Relaxed structures: Fm-3m Al(111) on Fm-3m AcH2(111)

9 cells of Al(111) on 4 of AcH2(111), with [01-1] along [10-1]; the film is strained by −1.1% and −1.1% in the plane and +1.0% along its normal. The learned potential PET-MAD placed the film on the substrate, for up to three pairs of terminations. DFT then relaxed up to 6 Å on each side of the interface, with the rest of the substrate held and the rest of the film rigid, and the same atoms of each slab alone.

The interface (Ac16Al54H32), relaxed in r2SCAN+rVV10:
102
Lattice="8.3457 0 0 -4.1728 7.2276 0 0 0 40.32" pbc="T T F"
H -0.007 2.416 7.395
H 4.166 2.416 7.395
H -2.093 6.03 7.395
H 2.08 6.03 7.395
Ac 4.166 0.003 8.15
Ac 8.339 0.003 8.15
Ac 2.079 3.617 8.15
Ac 6.252 3.617 8.15
H 2.071 1.207 8.964
H 6.244 1.207 8.964
H -0.015 4.821 8.964
H 4.158 4.821 8.964
H 0.005 0.005 10.635
H 4.178 0.005 10.635
H -2.082 3.619 10.635
H 2.091 3.619 10.635
Ac 2.088 1.206 11.519
Ac 6.261 1.206 11.519
Ac 0.002 4.82 11.519
Ac 4.175 4.82 11.519
H 0 2.409 12.318
H 4.173 2.409 12.318
H -2.086 6.023 12.318
H 2.086 6.023 12.318
H 2.086 1.205 14.021
H 6.259 1.205 14.021
H 0 4.818 14.021
H 4.173 4.818 14.021
Ac 2.084 6.022 14.814
Ac 0.018 2.404 14.871
Ac 4.155 2.397 14.861
Ac -2.08 6.043 14.866
H 2.084 3.636 15.723
H 0.012 7.22 15.722
H 4.154 7.219 15.724
H 6.257 3.615 15.791
H 0.031 2.395 17.444
H 4.16 2.398 17.436
H -2.08 6.036 17.443
H 2.095 6.018 17.35
H 6.268 1.221 17.949
H -0.014 4.801 18.003
H 4.202 4.804 17.987
Ac 2.097 3.647 18.3
Ac 0.04 7.206 18.296
Ac 4.153 7.208 18.303
Ac 6.261 3.603 18.425
H 2.11 1.209 19.059
Al 2.154 1.232 20.984
Al 2.158 6.045 21.097
Al -0.616 1.262 21.347
Al 4.95 1.266 21.307
Al 3.581 3.628 21.324
Al -3.373 6.04 21.344
Al -0.639 6.039 21.348
Al 0.753 3.628 21.361
Al -1.998 3.643 21.598
Al 0.819 2.013 23.636
Al 3.57 2.019 23.622
Al 2.192 4.441 23.635
Al 0.812 6.838 23.628
Al 3.573 6.841 23.637
Al -1.985 6.859 23.635
Al 6.37 2 23.716
Al -0.566 4.441 23.722
Al 4.949 4.446 23.721
Al 0.847 0.393 25.972
Al 3.629 0.393 25.972
Al 6.411 0.393 25.972
Al -0.544 2.802 25.972
Al 2.238 2.802 25.972
Al 5.02 2.802 25.972
Al -1.935 5.212 25.972
Al 0.847 5.212 25.972
Al 3.629 5.212 25.972
Al -0.544 1.196 28.292
Al 2.238 1.196 28.292
Al 5.02 1.196 28.292
Al -1.935 3.605 28.292
Al 0.847 3.605 28.292
Al 3.629 3.605 28.292
Al -3.326 6.015 28.292
Al -0.544 6.015 28.292
Al 2.238 6.015 28.292
Al 0.851 1.999 30.606
Al 3.633 1.999 30.606
Al 6.415 1.999 30.606
Al -0.54 4.408 30.606
Al 2.242 4.408 30.606
Al 5.024 4.408 30.606
Al -1.93 6.817 30.606
Al 0.852 6.817 30.606
Al 3.633 6.817 30.606
Al 0.855 0.387 32.939
Al 3.637 0.387 32.939
Al 6.418 0.387 32.939
Al -0.536 2.796 32.939
Al 2.246 2.796 32.939
Al 5.027 2.796 32.939
Al -1.927 5.205 32.939
Al 0.855 5.205 32.939
Al 3.637 5.205 32.939

The strained slab of Fm-3m Al(111) alone (Al54), relaxed in r2SCAN+rVV10:
54
Lattice="8.3457 0 0 -4.1728 7.2276 0 0 0 25.6" pbc="T T F"
Al -0.653 1.259 6.976
Al 2.129 1.259 6.976
Al 4.911 1.259 6.976
Al -2.043 3.668 6.976
Al 0.738 3.668 6.976
Al 3.52 3.668 6.976
Al -3.434 6.077 6.976
Al -0.653 6.077 6.976
Al 2.129 6.077 6.976
Al 0.756 2.054 9.332
Al 3.538 2.054 9.332
Al 6.32 2.054 9.332
Al -0.635 4.463 9.332
Al 2.147 4.463 9.332
Al 4.929 4.463 9.332
Al -2.026 6.872 9.332
Al 0.756 6.872 9.332
Al 3.538 6.872 9.332
Al 0.78 0.437 11.639
Al 3.562 0.437 11.639
Al 6.343 0.437 11.639
Al -0.611 2.846 11.639
Al 2.171 2.846 11.639
Al 4.952 2.846 11.639
Al -2.002 5.255 11.639
Al 0.78 5.255 11.639
Al 3.561 5.255 11.639
Al -0.611 1.24 13.96
Al 2.171 1.24 13.96
Al 4.952 1.24 13.96
Al -2.002 3.649 13.96
Al 0.78 3.649 13.96
Al 3.561 3.649 13.96
Al -3.393 6.058 13.96
Al -0.611 6.058 13.96
Al 2.171 6.058 13.96
Al 0.784 2.042 16.274
Al 3.566 2.042 16.274
Al 6.348 2.042 16.274
Al -0.607 4.451 16.274
Al 2.175 4.451 16.274
Al 4.957 4.451 16.274
Al -1.998 6.861 16.274
Al 0.784 6.861 16.274
Al 3.566 6.861 16.274
Al 0.787 0.43 18.607
Al 3.569 0.43 18.607
Al 6.351 0.43 18.607
Al -0.604 2.839 18.607
Al 2.178 2.839 18.607
Al 4.96 2.839 18.607
Al -1.994 5.248 18.607
Al 0.787 5.248 18.607
Al 3.569 5.248 18.607
